Relaxed point defects in Pt2Ag3 (R-3m)

Each is one defect in a periodic cell, named by the atoms that it adds and removes. Nearby atoms may have rearranged, and its site needn't be the most stable one. Unless it was free, the lattice is the bulk crystal's, which may come from another functional.

One Pt vacancy (Ag36Pt23), relaxed in r2SCAN:
59
Lattice="-8.4211 -4.8619 0 8.4211 -4.8619 0 0 -6.4826 11.8555" pbc="T T T"
Ag 1.387 -7.304 0
Ag 4.191 -7.298 0
Ag -5.63 -4.871 0.003
Ag -2.821 -4.87 0.002
Ag -0.015 -4.877 0.017
Ag 2.788 -4.868 0.018
Ag 8.403 -4.875 0.017
Ag -1.424 -2.438 0.02
Ag 1.389 -2.438 0.03
Ag 4.195 -2.436 0.001
Pt -2.826 -8.112 2.368
Pt -0.018 -8.108 2.372
Pt 2.791 -8.117 2.371
Pt -7.027 -5.663 2.379
Pt -4.222 -5.68 2.372
Pt -1.446 -5.701 2.36
Pt 1.396 -5.705 2.377
Pt 4.197 -5.687 2.373
Pt 6.984 -5.665 2.375
Pt -2.849 -3.266 2.363
Ag -0.055 -3.274 2.419
Pt 2.809 -3.256 2.378
Ag -0.023 -11.374 4.739
Ag -4.205 -8.924 4.74
Ag -1.408 -8.91 4.74
Ag 1.396 -8.902 4.742
Ag 4.263 -8.92 4.732
Ag 5.653 -6.554 4.716
Ag -5.622 -6.486 4.729
Ag 2.808 -6.488 4.741
Ag -2.787 -6.434 4.732
Ag -0.043 -6.412 4.716
Ag 1.365 -4.054 4.738
Ag -1.408 -12.17 7.101
Ag 1.397 -12.155 7.124
Ag -5.625 -9.723 7.131
Ag -2.81 -9.737 7.121
Ag -0.006 -9.73 7.137
Ag 2.808 -9.722 7.123
Ag 5.62 -9.72 7.105
Ag -4.209 -7.291 7.12
Ag -1.407 -7.292 7.12
Ag 1.389 -7.288 7.123
Ag 4.208 -7.296 7.119
Ag -0.018 -4.855 7.098
Pt -2.817 -12.969 9.482
Pt -0.012 -12.969 9.484
Pt 2.796 -12.963 9.494
Pt -7.034 -10.539 9.496
Pt -4.224 -10.539 9.494
Pt -1.414 -10.541 9.505
Pt 1.394 -10.537 9.507
Pt 4.199 -10.538 9.495
Pt 7.008 -10.539 9.482
Pt -2.817 -8.109 9.493
Pt -0.012 -8.11 9.509
Pt 2.793 -8.106 9.495
Ag -1.418 -13.79 11.848
Ag 5.596 -11.351 11.854

One Ag vacancy (Ag35Pt24), relaxed in r2SCAN:
59
Lattice="-8.4211 -4.8619 0 8.4211 -4.8619 0 0 -6.4826 11.8555" pbc="T T T"
Ag -1.405 -2.429 0
Ag 1.405 -2.429 0
Pt -2.806 -8.105 2.36
Pt 0 -8.105 2.372
Pt 2.806 -8.105 2.36
Pt -7.017 -5.672 2.37
Pt -4.209 -5.675 2.363
Pt -1.403 -5.672 2.363
Pt 1.403 -5.672 2.363
Pt 4.209 -5.675 2.363
Pt 7.017 -5.672 2.37
Pt -2.81 -3.243 2.363
Pt 0 -3.241 2.362
Pt 2.81 -3.243 2.363
Ag -4.201 -8.919 4.736
Ag 4.201 -8.919 4.736
Ag -5.615 -6.483 4.736
Ag -2.798 -6.488 4.736
Ag 0 -6.485 4.737
Ag 2.798 -6.488 4.736
Ag 5.615 -6.483 4.736
Ag -1.404 -4.042 4.736
Ag 1.404 -4.042 4.736
Ag 0 -11.33 4.752
Ag -1.39 -8.921 4.753
Ag 1.39 -8.921 4.753
Ag -1.373 -12.1 7.127
Ag 1.373 -12.1 7.127
Ag -5.614 -9.724 7.125
Ag -2.744 -9.725 7.129
Ag 2.744 -9.725 7.129
Ag 5.614 -9.724 7.125
Ag -4.209 -7.294 7.124
Ag -1.371 -7.346 7.129
Ag 1.371 -7.346 7.129
Ag 4.209 -7.294 7.124
Ag 0 -4.859 7.124
Pt -2.803 -12.96 9.484
Pt 0 -12.953 9.483
Pt 2.803 -12.96 9.484
Pt -7.019 -10.538 9.485
Pt -4.206 -10.532 9.484
Pt -1.38 -10.519 9.478
Pt 1.38 -10.519 9.478
Pt 4.206 -10.532 9.484
Pt 7.019 -10.538 9.485
Pt -2.798 -8.107 9.483
Pt 0 -8.128 9.48
Pt 2.798 -8.107 9.483
Ag -2.804 -11.343 11.846
Ag 2.804 -11.343 11.846
Ag -4.213 -8.912 11.849
Ag 4.213 -8.912 11.849
Ag -1.401 -13.777 11.851
Ag 1.401 -13.777 11.851
Ag -5.612 -11.345 11.85
Ag 0 -11.345 11.853
Ag 5.612 -11.345 11.85
Ag 0 -6.485 11.851
